Relaxed surfaces of Be2Ge2AsP3 (C2)

Miller indices refer to the conventional cell with roughly a = 11.8 Å, b = 5.3 Å, c = 5.3 Å, beta = 116.4°. A slab's termination, or an adsorbate's site, needn't be the most stable one. Unless it was free, the lattice is the bulk crystal's, which may come from another functional.

A (11-1) slab (3 As, 6 Be, 6 Ge and 9 P atoms), relaxed in r2SCAN with the first 8 atoms held:
24
Lattice="6.4264 0 0 -2.1604 6.056 0 0 0 23.3617" pbc="T T F"
As 2.616 3.709 10.654
Ge 4.846 0.059 10.77
Be 0.48 3.018 10.772
P 0.605 0.854 10.866
P -0.481 3.872 12.53
Be -0.508 6.054 12.562
P 3.709 0.699 12.708
Ge 3.768 3.036 12.66
As 0.581 0.648 6.828
P 2.818 3.828 6.895
Ge 0.875 2.943 7.464
Be 2.869 5.843 7.495
P 3.803 0.861 8.835
Be 3.73 3.035 8.776
Ge 1.626 0.01 8.927
P -0.64 3.734 8.993
As 0.428 0.678 14.376
Ge 0.556 3.073 14.483
Be 2.555 6.048 14.537
P 2.732 3.887 14.58
Be 4.006 2.836 15.914
Ge -0.176 5.929 15.978
P 3.94 0.782 16.481
P -0.491 3.697 16.458

A (30-1) slab (6 As, 12 Be, 12 Ge and 18 P atoms), relaxed in r2SCAN:
48
Lattice="5.2347 0 0 0 14.8481 0 0 0 23.3514" pbc="T T F"
As 1.201 7.388 6.79
P 1.414 0.011 6.859
P 1.291 3.554 6.903
P 1.307 11.172 6.877
Be 2.333 13.031 7.349
Be 2.411 1.793 7.431
Ge 2.364 5.395 7.456
Ge 2.447 9.29 7.464
Ge 0.201 0.037 8.775
P 4.058 1.937 8.791
Be 0.092 3.698 8.779
P 4.174 5.544 8.888
Be 0.073 7.383 8.905
Ge 0.115 11.139 8.9
As 3.88 13.027 8.886
P 4.088 9.164 9.031
P 1.426 7.484 10.626
Ge 2.763 1.794 10.746
As 1.253 3.69 10.739
Be 2.665 9.276 10.722
P 1.55 11.132 10.744
Ge 2.764 5.57 10.776
Be 2.692 12.989 10.814
P 1.396 14.749 10.818
P 4.014 13.078 12.534
Be 0.075 14.838 12.538
P 4.167 1.847 12.608
Be 0.047 3.703 12.629
Ge 0.146 7.409 12.575
As 3.87 9.289 12.612
Ge 0.146 11.185 12.605
P 4.043 5.495 12.726
P 1.471 3.815 14.321
Be 2.69 5.596 14.446
Ge 2.732 1.84 14.452
P 1.557 7.435 14.464
As 1.263 14.8 14.465
Be 2.709 9.281 14.573
P 1.44 11.042 14.561
Ge 2.818 12.941 14.577
Ge 5.065 3.689 15.887
Ge 4.982 7.584 15.895
Be 5.029 11.186 15.92
Be 4.951 14.796 16.002
P 3.908 9.425 16.448
P 3.924 1.807 16.474
P 4.032 12.968 16.492
As 3.818 5.591 16.561

A (11-1) slab (3 As, 6 Be, 6 Ge and 9 P atoms), relaxed in r2SCAN with the first 8 atoms held:
24
Lattice="6.4264 0 0 -2.1604 6.056 0 0 0 23.3469" pbc="T T F"
P 3.814 0.849 10.654
Be 3.786 3.031 10.685
Ge 1.636 0.013 10.783
P -0.583 3.732 10.831
As 2.616 3.709 12.481
Ge 4.846 0.059 12.597
Be 0.48 3.018 12.599
P 0.605 0.854 12.693
P 3.834 0.65 6.883
P -0.426 3.812 6.908
Ge 3.993 2.795 7.443
Be -0.209 5.902 7.406
Be 4.748 0.05 8.835
As 0.469 0.683 8.775
Ge 0.553 3.083 8.885
P 2.71 3.936 8.959
P -0.5 3.916 14.369
Be 1.614 0.052 14.469
P 3.696 0.7 14.529
Ge 3.78 3.031 14.507
Ge 0.785 2.793 15.904
Be 2.913 5.879 15.873
P 2.771 3.814 16.444
As 0.61 0.584 16.55

A (100) slab (6 As, 12 Be, 12 Ge and 18 P atoms), relaxed in r2SCAN with the first 20 atoms held:
48
Lattice="5.2413 0 0 0 10.4694 0 0 0 29.6613" pbc="T T F"
As 2.625 1.429 12.204
P 0.004 3.747 12.204
As 2.625 6.664 12.204
P 0.004 8.981 12.204
Ge 3.963 5.164 13.533
Ge 3.963 10.399 13.533
Be 1.272 2.615 13.552
Be 1.272 7.85 13.552
P 0.132 1.269 14.83
P 2.501 3.886 14.831
P 0.132 6.503 14.83
P 2.501 9.121 14.831
Ge 3.912 2.547 16.129
Be 1.361 5.232 16.109
Ge 3.912 7.782 16.129
Be 1.361 10.467 16.109
P 2.629 1.129 17.458
As 0.008 4.046 17.458
P 2.629 6.364 17.458
As 0.008 9.281 17.458
As 4.696 8.717 6.872
P 3.129 6.91 6.956
Ge 1.345 7.807 8.194
Ge 1.939 1.983 8.33
Be 3.703 5.607 8.514
Be 4.134 10.145 8.503
P 5.191 1.287 9.503
P 2.715 3.909 9.47
P 5.235 6.501 9.607
P 2.662 9.148 9.61
Be 3.999 2.62 10.801
Be 3.985 7.845 10.842
Ge 1.314 5.132 10.891
Ge 1.265 10.414 10.913
Ge 1.368 7.797 18.748
Ge 1.32 2.514 18.771
Be 3.89 5.229 18.82
Be 3.875 0.002 18.861
P 2.64 3.884 20.054
P 5.213 6.531 20.052
P 5.159 1.292 20.19
P 2.683 9.139 20.159
Be 4.172 2.99 21.147
Be 3.741 7.527 21.159
Ge 0.694 9.834 21.331
Ge 1.288 5.19 21.468
P 4.745 4.292 22.705
As 3.179 6.099 22.789

A (210) slab (6 As, 12 Be, 12 Ge and 18 P atoms), relaxed in r2SCAN with the first 16 atoms held:
48
Lattice="5.2413 0 0 0.0082 14.833 0 0 0 23.3828" pbc="T T F"
Be 3.978 0.917 10.721
As 0.008 10.299 10.658
Ge 3.963 4.613 10.804
P 0.132 6.478 10.771
Ge 3.912 8.3 10.783
Be 3.897 12.092 10.77
P 5.126 13.895 10.772
P 0.004 2.671 10.87
As 2.625 1.036 12.512
Be 1.272 2.828 12.624
P 2.501 4.631 12.626
Be 1.361 6.486 12.575
P 2.757 12.047 12.625
Ge 1.295 13.869 12.637
P 2.629 8.241 12.725
Ge 1.346 10.182 12.658
As 0.119 13.973 6.783
P 0.008 2.742 6.928
P 0.172 6.375 6.896
P 0.165 10.117 6.924
Be 4.203 0.993 7.44
Be 4.337 4.589 7.407
Ge 4.286 8.171 7.48
Ge 4.253 11.989 7.493
Ge 1.233 2.748 8.844
As 2.606 4.746 8.779
Be 1.366 10.165 8.847
P 2.725 0.934 8.927
Be 1.228 6.527 8.872
P 2.479 8.312 8.915
Ge 1.333 13.922 8.92
P 2.576 11.936 9.025
As 5.188 6.595 14.36
P 0.116 2.745 14.479
Ge 3.907 4.544 14.507
Be 3.904 8.413 14.496
P 5.108 10.219 14.485
Be 3.938 12.062 14.485
Ge 3.901 0.905 14.598
P 5.233 13.796 14.591
Be 1.628 2.752 15.949
Ge 1.684 6.484 15.941
Be 1.641 13.983 15.937
Ge 1.644 10.296 15.962
P 2.614 0.953 16.469
P 2.722 4.542 16.53
P 2.82 8.376 16.479
As 2.816 12.181 16.574

A (31-1) slab (4 As, 8 Be, 8 Ge and 12 P atoms), relaxed in r2SCAN with the first 16 atoms held:
32
Lattice="6.4298 0 0 -0.0087 7.4076 0 0 0 23.8526" pbc="T T F"
As 2.615 4.542 9.976
P 5.842 6.596 9.996
P 2.741 1.05 10.15
P 5.948 2.715 10.142
Be 4.821 0.955 10.759
Be 1.582 2.746 10.849
Ge 4.857 4.658 10.85
Ge 1.593 6.547 10.837
As 4.754 0.836 13.003
P 1.552 2.89 13.023
P 4.872 4.752 13.176
P 1.649 6.416 13.168
Be 0.522 4.657 13.785
Ge 0.567 0.952 13.876
Ge 3.733 2.841 13.863
Be 3.713 6.447 13.876
P 3.518 2.258 6.784
As 0.216 0.424 6.868
Be 2.347 3.997 7.175
P 0.291 4.348 7.194
Ge 5.635 2.432 7.74
Ge 2.425 0.523 7.887
P 3.426 5.702 7.868
Be 5.652 6.018 7.926
As 0.441 4.72 16.096
P 3.752 6.605 16.062
P 0.546 1.029 16.21
P 3.761 2.777 16.209
Be 2.653 0.963 16.387
Be 5.88 2.821 16.396
Ge 2.681 4.737 16.978
Ge 5.812 6.624 17.304

A (101) slab (6 As, 12 Be, 12 Ge and 18 P atoms), relaxed in r2SCAN:
48
Lattice="5.2347 0 0 0 14.8364 0 0 0 23.3572" pbc="T T F"
As 1.291 3.713 6.757
P 1.433 0.115 6.877
P 1.366 7.372 6.889
P 1.477 11.13 6.872
Be 0.264 1.843 7.396
Be 0.279 5.56 7.425
Ge 0.381 13.094 7.417
Ge 0.303 9.297 7.507
Be 2.527 0.05 8.83
P 3.873 1.757 8.772
Ge 2.546 3.697 8.774
P 4.025 5.515 8.913
Ge 2.633 7.358 8.869
Be 2.544 11.062 8.87
As 3.723 12.973 8.873
P 3.847 9.355 9.032
Ge 5.22 1.858 10.694
P 1.269 11.032 10.654
P 1.411 14.834 10.719
P 1.298 3.783 10.793
Be 5.158 5.477 10.777
As 1.126 7.392 10.761
Be 5.183 9.305 10.806
Ge 5.23 12.987 10.796
As 3.743 1.841 12.596
Be 2.541 3.756 12.58
P 3.915 5.45 12.564
P 4.029 9.235 12.638
Ge 2.612 11.083 12.561
Be 2.565 14.764 12.551
Ge 2.602 7.375 12.663
P 3.886 13.038 12.704
P 1.229 14.714 14.325
P 1.408 3.718 14.444
Ge 0.016 1.875 14.488
Be 5.144 9.183 14.527
As 1.106 11.097 14.484
Be 5.161 13.008 14.487
Ge 5.163 5.536 14.584
P 1.256 7.476 14.585
Be 2.896 3.673 15.932
Ge 2.999 10.976 15.94
Ge 2.92 14.773 15.85
Be 2.882 7.39 15.961
P 3.983 1.861 16.468
P 4.05 9.118 16.481
P 4.094 12.939 16.486
As 3.908 5.52 16.6

A (111) slab (4 As, 8 Be, 8 Ge and 12 P atoms), relaxed in r2SCAN with the first 16 atoms held:
32
Lattice="6.4264 0 0 0.002 7.4076 0 0 0 23.8482" pbc="T T F"
Be 3.813 0.95 9.978
Ge 0.524 2.838 9.998
Ge 3.741 4.653 10.046
Be 0.508 6.445 9.988
As 1.676 0.832 10.669
P 4.878 6.59 10.689
P 4.773 2.708 10.834
P 1.555 4.747 10.842
Be 4.801 2.737 13.016
Be 1.681 4.65 13.006
Ge 4.819 6.538 13.026
Ge 1.607 0.945 13.074
P 2.744 2.882 13.717
As 5.971 4.532 13.697
P 5.848 1.039 13.87
P 2.641 6.408 13.862
Ge 5.848 0.983 6.582
Ge 2.612 6.624 6.909
Be 5.996 4.717 7.441
Be 2.636 2.748 7.468
As 3.797 4.606 7.589
P 0.539 2.853 7.658
P 3.771 1.027 7.795
P 0.468 6.565 7.786
Be 5.937 0.776 16.041
Ge 2.599 2.68 16.053
Ge 5.787 4.388 16.202
Be 2.614 6.105 16.158
As 3.757 0.578 16.398
P 0.542 6.339 16.385
P 0.471 2.502 16.951
P 3.652 4.467 17.072

A (40-1) slab (8 As, 16 Be, 16 Ge and 24 P atoms), relaxed in r2SCAN:
64
Lattice="5.2347 0 0 0 18.9184 0 0 0 25.5443" pbc="T T F"
Ge 0.538 11.912 6.949
As 2.017 18.203 7.267
P 3.856 13.232 7.427
P 1.348 3.469 7.572
Ge 2.558 1.515 7.894
P 1.36 7.2 8.145
Be 4.678 15.039 8.182
Be 2.327 5.297 8.329
P 3.85 17.062 8.423
Be 2.349 8.884 8.974
P 1.284 10.823 8.99
Be 0.159 18.48 8.982
P 4.196 1.296 9.432
Ge 2.637 12.738 9.352
Ge 0.158 3.259 9.582
As 1.107 14.666 9.733
As 3.87 5.085 9.87
Ge 0.154 6.958 10.062
Ge 2.651 16.454 10.347
P 3.983 8.833 10.385
Be 5.197 10.61 10.713
P 1.345 18.306 10.728
Be 2.673 1.09 11.073
P 4.061 12.429 11.18
P 1.554 2.915 11.418
Be 5.205 14.214 11.654
Be 2.685 4.724 11.778
P 1.372 6.454 12.044
P 3.95 15.899 12.2
Ge 2.721 8.339 12.307
As 1.184 10.202 12.584
Ge 0.033 17.799 12.57
As 3.801 0.742 12.96
Ge 2.65 12.063 12.975
Ge 0.104 2.604 13.238
P 1.333 13.963 13.344
P 3.989 4.49 13.5
Be 0.068 6.219 13.767
Be 2.588 15.648 13.89
P 4.171 8.028 14.126
P 1.443 17.433 14.364
Be 0.056 9.854 14.472
Be 2.58 0.334 14.831
P 3.963 11.556 14.816
P 1.366 2.111 15.16
Ge 0.033 13.408 15.198
Ge 2.771 3.985 15.482
As 1.252 5.859 15.675
As 3.724 15.196 15.811
Ge 2.775 7.684 15.962
P 1.579 9.648 16.112
Ge 0.019 17.124 16.192
P 3.901 0.121 16.555
Be 4.966 2.06 16.571
Be 2.776 11.382 16.562
P 1.232 12.8 17.121
Be 4.945 5.647 17.215
P 3.977 3.744 17.4
Be 2.061 14.823 17.363
Ge 5.175 9.429 17.65
P 3.965 7.474 17.973
P 1.238 16.63 18.117
As 4.635 11.659 18.277
Ge 3.156 17.95 18.595

A (001) slab (6 As, 12 Be, 12 Ge and 18 P atoms), relaxed in r2SCAN with the first 22 atoms held:
48
Lattice="6.4264 0 0 2.1624 9.5618 0 0 0 28.5848" pbc="T T F"
P 5.95 4.042 11.191
P 3.818 8.823 11.191
Be 2.616 1.164 11.642
Be 6.91 5.945 11.642
As 4.752 0.818 12.252
As 2.62 5.599 12.252
Be 5.922 2.638 12.861
Be 3.79 7.419 12.861
P 1.553 2.082 13.312
P 5.847 6.863 13.312
Ge 2.689 3.988 14.042
Ge 6.984 8.769 14.042
P 4.875 3.411 14.597
P 2.743 8.191 14.597
Ge 1.612 0.642 15.153
Ge 5.906 5.423 15.153
P 3.789 0.213 15.882
P 1.657 4.994 15.882
Be 4.75 2.115 16.333
Be 2.618 6.896 16.333
As 0.46 1.77 16.943
As 4.754 6.55 16.943
As 5.021 9.194 7.271
Be 1.012 0.475 7.716
Be 3.708 1.32 8.477
P 3.705 5.764 8.532
P 5.874 1.394 8.636
Be 1.618 5.819 8.796
Ge 7.087 3.484 9.222
Ge 4.715 7.787 9.253
P 2.697 2.488 9.928
P 6.94 7.256 9.864
Ge 8.08 9.282 10.443
Ge 3.809 4.467 10.46
Be 5.928 8.351 17.501
Be 1.602 3.649 17.641
P 7.949 7.754 17.916
P 3.725 3.117 18.045
Ge 0.39 0.09 18.652
Ge 4.964 4.997 18.843
P 4.727 9.152 19.241
Ge 3.926 1.361 19.493
P 7.101 4.372 19.471
Ge 1.715 6.441 19.839
Be 5.111 7.639 20.613
P 5.692 0.536 20.716
P 3.865 5.919 20.668
As 7.129 7.976 21.509

A (20-1) slab (6 As, 12 Be, 12 Ge and 18 P atoms), relaxed in r2SCAN with the first 20 atoms held:
48
Lattice="6.4298 0 0 2.168 9.5627 0 0 0 28.4976" pbc="T T F"
Be 2.69 1.196 11.639
Be 6.989 5.977 11.639
P 0.61 1.508 12.17
P 4.909 6.29 12.17
Be 3.75 4.534 12.702
Be 8.049 9.315 12.702
P 3.817 0.225 13.23
P 1.686 5.006 13.23
Ge 7.025 3.054 13.911
Ge 4.894 7.835 13.911
As 4.783 3.696 14.515
As 2.652 8.477 14.515
Ge 3.761 1.599 15.118
Ge 1.63 6.38 15.118
P 1.58 2.093 15.799
P 5.879 6.875 15.799
Be 0.551 0.243 16.327
Be 4.849 5.024 16.327
P 4.9 0.555 16.859
P 2.769 5.336 16.859
P 6.868 7.444 7.254
Be 2.175 6.587 7.695
Be 5.942 5.851 8.33
P 5.939 1.345 8.463
P 3.788 5.687 8.565
Be 1.604 1.344 8.654
Ge 2.637 3.571 9.147
Ge 7.17 8.837 9.113
As 4.887 9.403 9.772
As 6.955 4.618 9.851
Ge 5.837 2.559 10.447
Ge 3.755 7.304 10.411
P 8.018 7.847 11.079
P 3.687 3.037 11.17
Be 5.91 8.39 17.333
Be 1.647 3.52 17.491
P 3.878 8.896 17.818
P 5.937 3.954 17.942
Ge 2.898 6.954 18.509
Ge 4.734 2.039 18.705
As 7.099 7.496 19.145
As 2.553 2.747 19.445
Ge 5.713 5.649 19.447
Ge 1.492 0.558 19.789
P 5.773 1.144 20.574
P 3.964 6.583 20.644
Be 6.636 9.023 20.585
P 4.676 8.607 21.317
